Relaxed structures: P21/m Ir4Si5(001) on P63/m Nb3Se4(11-20)

3 cells of Ir4Si5(001) on 1 of Nb3Se4(11-20), with [010] along [0001]; the film is strained by −1.4% and −3.9% in the plane and +1.7% along its normal. The learned potential PET-MAD placed the film on the substrate, for up to three pairs of terminations. DFT then relaxed up to 6 Å on each side of the interface, with the rest of the substrate held and the rest of the film rigid, and the same atoms of each slab alone.

The slab of P63/m Nb3Se4(11-20) alone (18 Nb and 24 Se atoms), relaxed in r2SCAN+rVV10:
42
Lattice="3.4696 0 0 0 17.4296 0 0 0 28.8" pbc="T T F"
Se 2.607 2.775 6.701
Nb 0.873 1.193 7.865
Se 2.609 16.703 7.896
Se 2.604 11.996 7.97
Nb 0.871 4.178 8.411
Se 2.604 6.058 8.811
Nb 2.603 14.28 9.062
Nb 0.87 12.191 9.872
Se 0.867 9.279 10.002
Se 0.866 2.234 10.142
Nb 2.602 4.154 10.623
Se 0.866 14.611 10.895
Nb 2.602 7.811 11.245
Se 0.868 5.812 11.903
Se 2.603 11.645 11.907
Nb 0.867 9.642 12.594
Se 2.602 2.958 13.033
Nb 0.867 13.185 13.308
Se 2.602 8.192 13.845
Se 2.602 14.994 13.938
Nb 2.602 5.398 13.974
Nb 0.867 3.317 14.914
Se 0.867 11.151 14.95
Se 0.867 0.523 15.043
Nb 2.602 12.959 15.58
Se 0.867 5.756 15.855
Nb 2.602 16.512 16.311
Se 2.602 2.927 17
Se 0.867 14.508 16.983
Nb 0.867 0.93 17.639
Se 2.602 11.533 17.973
Nb 0.867 4.644 18.313
Se 2.602 6.579 18.752
Se 2.602 16.912 18.906
Nb 2.602 13.958 19.027
Nb 0.867 11.879 19.798
Se 0.867 2.747 20.139
Nb 2.602 4.637 20.479
Se 0.867 14.142 20.925
Nb 2.602 7.681 21.023
Se 0.867 9.586 21.14
Se 0.867 6.103 22.149

The strained slab of P21/m Ir4Si5(001) alone (24 Ir and 30 Si atoms), relaxed in r2SCAN+rVV10:
54
Lattice="3.4696 0 0 0 17.4296 0 0 0 25.6" pbc="T T F"
Si 2.598 0.4 7.004
Si 2.598 6.209 7.004
Si 2.598 12.019 7.005
Ir 0.863 1.894 7.429
Ir 0.863 7.704 7.429
Ir 0.863 13.514 7.429
Ir 2.598 4.335 8.548
Ir 2.598 10.145 8.548
Ir 2.598 15.955 8.548
Si 0.863 0.107 8.896
Si 0.863 5.917 8.896
Si 0.863 11.727 8.896
Si 0.863 2.708 9.609
Si 0.863 8.518 9.609
Si 0.863 14.327 9.609
Si 2.598 5.337 10.66
Si 2.598 11.146 10.66
Si 2.598 16.956 10.66
Ir 0.863 0.862 11.256
Ir 2.598 3.13 11.307
Ir 0.863 6.672 11.256
Ir 2.598 8.94 11.307
Ir 0.863 12.482 11.256
Ir 2.598 14.749 11.307
Si 0.864 4.439 12.413
Si 0.864 10.249 12.413
Si 0.864 16.059 12.413
Si 2.597 1.621 13.183
Si 2.597 7.431 13.183
Si 2.597 13.241 13.183
Ir 0.861 0.327 14.107
Ir 2.596 3.842 14.09
Ir 0.861 6.137 14.107
Ir 2.596 9.652 14.09
Ir 0.861 11.947 14.107
Ir 2.596 15.462 14.09
Si 0.864 2.537 15.065
Si 0.864 8.347 15.065
Si 0.864 14.156 15.065
Si 2.596 5.473 15.863
Si 2.596 11.283 15.863
Si 2.596 17.093 15.863
Ir 0.86 0.959 16.94
Ir 2.598 3.227 16.88
Ir 0.86 6.769 16.94
Ir 2.598 9.037 16.88
Ir 0.86 12.579 16.94
Ir 2.598 14.846 16.88
Si 0.863 4.541 17.606
Si 0.863 10.351 17.606
Si 0.863 16.16 17.606
Si 2.592 1.548 18.554
Si 2.592 7.358 18.554
Si 2.592 13.168 18.554

The interface (24 Ir, 18 Nb, 24 Se and 30 Si atoms), relaxed in r2SCAN+rVV10:
96
Lattice="3.4696 0 0 0 17.4296 0 0 0 40.32" pbc="T T F"
Se 2.607 2.775 6.747
Nb 0.873 1.193 7.91
Se 2.609 16.703 7.942
Se 2.604 11.996 8.015
Nb 0.871 4.178 8.456
Se 2.604 6.058 8.856
Nb 2.603 14.28 9.108
Nb 0.87 12.191 9.918
Se 0.867 9.279 10.048
Se 0.866 2.234 10.188
Nb 2.602 4.154 10.668
Se 0.866 14.611 10.94
Nb 2.602 7.811 11.29
Se 0.868 5.812 11.949
Se 2.603 11.645 11.952
Nb 0.867 9.642 12.64
Se 2.602 2.958 13.078
Nb 0.867 13.185 13.353
Se 2.602 8.192 13.891
Nb 2.602 5.398 14.019
Se 2.602 14.994 13.983
Nb 0.867 3.317 14.96
Se 0.867 11.151 14.995
Se 0.867 0.523 15.088
Nb 2.602 12.959 15.626
Se 0.867 5.756 15.901
Nb 2.602 16.54 16.381
Se 2.603 2.904 17.046
Se 0.868 14.567 16.95
Nb 0.868 0.934 17.695
Se 2.603 11.794 18.142
Nb 0.868 4.55 18.299
Se 0.868 9.182 18.543
Se 2.603 6.408 18.632
Nb 2.603 14.166 18.893
Se 2.603 16.942 19.001
Nb 0.868 11.265 20.088
Se 0.868 2.756 20.25
Nb 2.603 8.519 20.308
Nb 2.603 4.744 20.571
Se 0.868 13.979 20.746
Se 0.868 6.889 21.479
Si 2.604 10.794 22.01
Ir 0.869 9.273 22.62
Ir 0.869 3.389 22.791
Ir 0.869 15.202 22.872
Si 2.604 16.926 22.896
Si 2.604 5.057 23.095
Si 2.604 1.856 23.583
Si 2.604 13.757 23.812
Si 2.604 8.033 23.886
Si 0.87 10.704 24.548
Si 0.869 4.713 24.796
Si 0.869 16.462 24.814
Ir 2.604 6.108 25.291
Ir 2.604 11.971 25.36
Ir 2.604 0.343 25.47
Ir 0.87 2.558 25.505
Ir 0.869 8.437 25.468
Ir 0.87 14.243 25.547
Si 2.604 9.81 26.453
Si 2.604 15.543 26.533
Si 2.604 3.839 26.552
Si 0.869 1.047 27.35
Si 0.869 6.875 27.313
Si 0.869 12.663 27.317
Ir 2.603 5.567 28.24
Ir 2.603 11.377 28.24
Ir 2.603 17.187 28.24
Ir 0.87 3.268 28.261
Ir 0.87 9.078 28.261
Ir 0.87 14.888 28.261
Si 2.607 1.96 29.188
Si 2.607 7.77 29.188
Si 2.607 13.58 29.188
Si 0.871 4.935 30
Si 0.871 10.745 30
Si 0.871 16.555 30
Ir 2.604 0.417 31.027
Ir 0.872 2.654 31.037
Ir 2.604 6.227 31.027
Ir 0.872 8.463 31.037
Ir 2.604 12.037 31.027
Ir 0.872 14.273 31.037
Si 2.608 3.972 31.69
Si 2.608 9.781 31.69
Si 2.608 15.591 31.69
Si 0.87 0.98 32.902
Si 0.87 6.789 32.902
Si 0.87 12.599 32.902
Si 0.87 3.391 33.592
Ir 2.602 5.042 33.639
Si 0.87 9.201 33.592
Ir 2.602 10.851 33.639
Si 0.87 15.011 33.592
Ir 2.602 16.661 33.639

The strained slab of P21/m Ir4Si5(001) alone (24 Ir and 30 Si atoms), relaxed in r2SCAN+rVV10:
54
Lattice="3.4696 0 0 0 17.4296 0 0 0 24" pbc="T T F"
Ir 0.871 3.726 6.583
Ir 0.871 9.536 6.583
Ir 0.871 15.346 6.583
Si 2.606 5.378 6.672
Si 2.606 11.188 6.672
Si 2.606 16.998 6.672
Si 2.606 2.082 7.371
Si 2.606 7.892 7.371
Si 2.606 13.702 7.371
Si 0.871 4.822 8.549
Si 0.871 10.632 8.549
Si 0.871 16.442 8.549
Ir 2.606 0.35 9.158
Ir 0.871 2.595 9.245
Ir 2.606 6.16 9.158
Ir 0.871 8.405 9.245
Ir 2.606 11.969 9.158
Ir 0.871 14.215 9.245
Si 2.606 3.907 10.263
Si 2.606 9.716 10.263
Si 2.606 15.526 10.263
Si 0.87 1.072 11.081
Si 0.87 6.882 11.081
Si 0.87 12.692 11.081
Ir 0.871 3.284 12.011
Ir 2.604 5.583 11.99
Ir 0.871 9.094 12.011
Ir 2.604 11.393 11.99
Ir 0.871 14.903 12.011
Ir 2.604 17.202 11.99
Si 2.608 1.976 12.938
Si 2.608 7.785 12.938
Si 2.608 13.595 12.938
Si 0.873 4.951 13.75
Si 0.873 10.761 13.75
Si 0.873 16.57 13.75
Ir 2.606 0.433 14.777
Ir 0.873 2.669 14.787
Ir 2.606 6.243 14.777
Ir 0.873 8.479 14.787
Ir 2.606 12.052 14.777
Ir 0.873 14.289 14.787
Si 2.609 3.987 15.439
Si 2.609 9.797 15.439
Si 2.609 15.607 15.439
Si 0.872 0.995 16.652
Si 0.872 6.805 16.652
Si 0.872 12.614 16.652
Si 0.871 3.406 17.342
Si 0.871 9.216 17.342
Si 0.871 15.026 17.342
Ir 2.604 5.057 17.389
Ir 2.604 10.867 17.389
Ir 2.604 16.677 17.389

The interface (24 Ir, 18 Nb, 24 Se and 30 Si atoms), relaxed in r2SCAN+rVV10:
96
Lattice="3.4696 0 0 0 17.4296 0 0 0 43.2" pbc="T T F"
Se 2.607 2.775 7.58
Nb 0.873 1.193 8.744
Se 2.604 11.996 8.849
Se 2.609 16.703 8.775
Nb 0.871 4.178 9.29
Se 2.604 6.058 9.69
Nb 2.603 14.28 9.941
Nb 0.87 12.191 10.752
Se 0.867 9.279 10.881
Se 0.866 2.234 11.021
Nb 2.602 4.154 11.502
Se 0.866 14.611 11.774
Nb 2.602 7.811 12.124
Se 0.868 5.812 12.782
Se 2.603 11.645 12.786
Nb 0.867 9.642 13.473
Se 2.602 2.958 13.912
Nb 0.867 13.185 14.187
Se 2.602 8.192 14.725
Se 2.602 14.994 14.817
Nb 2.602 5.398 14.853
Nb 0.867 3.317 15.793
Se 0.867 11.151 15.829
Se 0.867 0.523 15.922
Nb 2.602 12.959 16.459
Se 0.867 5.756 16.734
Nb 2.606 16.509 17.174
Se 2.561 2.876 17.836
Se 0.913 14.532 17.854
Nb 0.848 0.924 18.519
Se 2.653 11.714 18.968
Nb 0.777 4.431 19.17
Se 2.508 6.281 19.658
Se 2.598 16.916 19.777
Nb 2.726 14.145 19.96
Nb 0.943 12.118 20.794
Se 0.688 2.499 20.945
Nb 2.414 4.328 21.466
Se 0.63 9.638 21.531
Nb 2.36 7.803 21.764
Se 1.126 14.422 21.923
Se 0.643 6.031 22.706
Si 2.239 3.268 24.021
Si 2.044 14.663 24.22
Si 2.206 8.645 24.252
Si 0.415 0.305 24.977
Si 0.404 11.803 25.016
Si 0.474 6.014 25.076
Ir 0.471 2.506 25.643
Ir 0.356 14.037 25.709
Ir 2.141 16.432 25.726
Ir 0.46 8.241 25.848
Ir 2.149 10.526 25.782
Ir 2.21 4.728 25.91
Si 2.187 1.218 26.772
Si 2.11 12.735 26.804
Si 2.191 6.933 26.855
Si 0.448 4.034 27.638
Si 0.423 15.665 27.573
Si 0.42 9.853 27.655
Ir 0.439 1.825 28.539
Ir 0.408 13.456 28.547
Ir 2.164 16.969 28.538
Ir 2.175 5.346 28.642
Ir 0.436 7.647 28.611
Ir 2.153 11.162 28.589
Si 2.175 3.113 29.494
Si 2.169 8.942 29.499
Si 2.147 14.76 29.464
Si 0.432 0.158 30.291
Si 0.432 5.968 30.291
Si 0.432 11.778 30.291
Ir 0.432 2.407 31.411
Ir 2.165 4.665 31.372
Ir 0.432 8.217 31.411
Ir 2.165 10.475 31.372
Ir 0.432 14.027 31.411
Ir 2.165 16.285 31.372
Si 2.168 1.067 32.03
Si 2.168 6.877 32.03
Si 2.168 12.686 32.03
Si 0.431 4.229 33.056
Si 0.431 10.039 33.056
Si 0.431 15.849 33.056
Si 0.432 1.65 33.79
Si 0.432 7.46 33.79
Si 0.432 13.27 33.79
Ir 2.165 0.07 34.157
Ir 2.165 5.88 34.157
Ir 2.165 11.69 34.157
Ir 0.432 3.461 35.234
Ir 0.432 9.27 35.234
Ir 0.432 15.08 35.234
Si 2.168 1.966 35.652
Si 2.168 7.776 35.652
Si 2.168 13.585 35.652

The strained slab of P21/m Ir4Si5(001) alone (24 Ir and 30 Si atoms), relaxed in r2SCAN+rVV10:
54
Lattice="3.4696 0 0 0 17.4296 0 0 0 25.6" pbc="T T F"
Si 2.215 3.002 7.108
Si 2.215 8.812 7.108
Si 2.215 14.622 7.108
Si 0.48 0.238 7.973
Si 0.48 6.048 7.973
Si 0.48 11.858 7.973
Ir 0.48 2.465 8.642
Ir 0.48 8.274 8.642
Ir 0.48 14.084 8.642
Ir 2.215 4.762 8.697
Ir 2.215 10.572 8.697
Ir 2.215 16.382 8.697
Si 2.215 1.149 9.747
Si 2.215 6.959 9.747
Si 2.215 12.769 9.747
Si 0.48 4.03 10.526
Si 0.48 9.84 10.526
Si 0.48 15.65 10.526
Ir 0.48 1.818 11.478
Ir 2.215 5.327 11.491
Ir 0.48 7.628 11.478
Ir 2.215 11.137 11.491
Ir 0.48 13.438 11.478
Ir 2.215 16.947 11.491
Si 2.215 3.115 12.401
Si 2.215 8.925 12.401
Si 2.215 14.735 12.401
Si 0.48 0.15 13.198
Si 0.48 5.96 13.198
Si 0.48 11.77 13.198
Ir 0.48 2.399 14.318
Ir 2.213 4.657 14.28
Ir 0.48 8.209 14.318
Ir 2.213 10.467 14.28
Ir 0.48 14.019 14.318
Ir 2.213 16.276 14.28
Si 2.216 1.059 14.937
Si 2.216 6.869 14.937
Si 2.216 12.678 14.937
Si 0.478 4.221 15.963
Si 0.478 10.031 15.963
Si 0.478 15.84 15.963
Si 0.48 1.642 16.697
Si 0.48 7.452 16.697
Si 0.48 13.262 16.697
Ir 2.213 0.062 17.065
Ir 2.213 5.872 17.065
Ir 2.213 11.682 17.065
Ir 0.479 3.452 18.142
Ir 0.479 9.262 18.142
Ir 0.479 15.072 18.142
Si 2.215 1.958 18.559
Si 2.215 7.767 18.559
Si 2.215 13.577 18.559
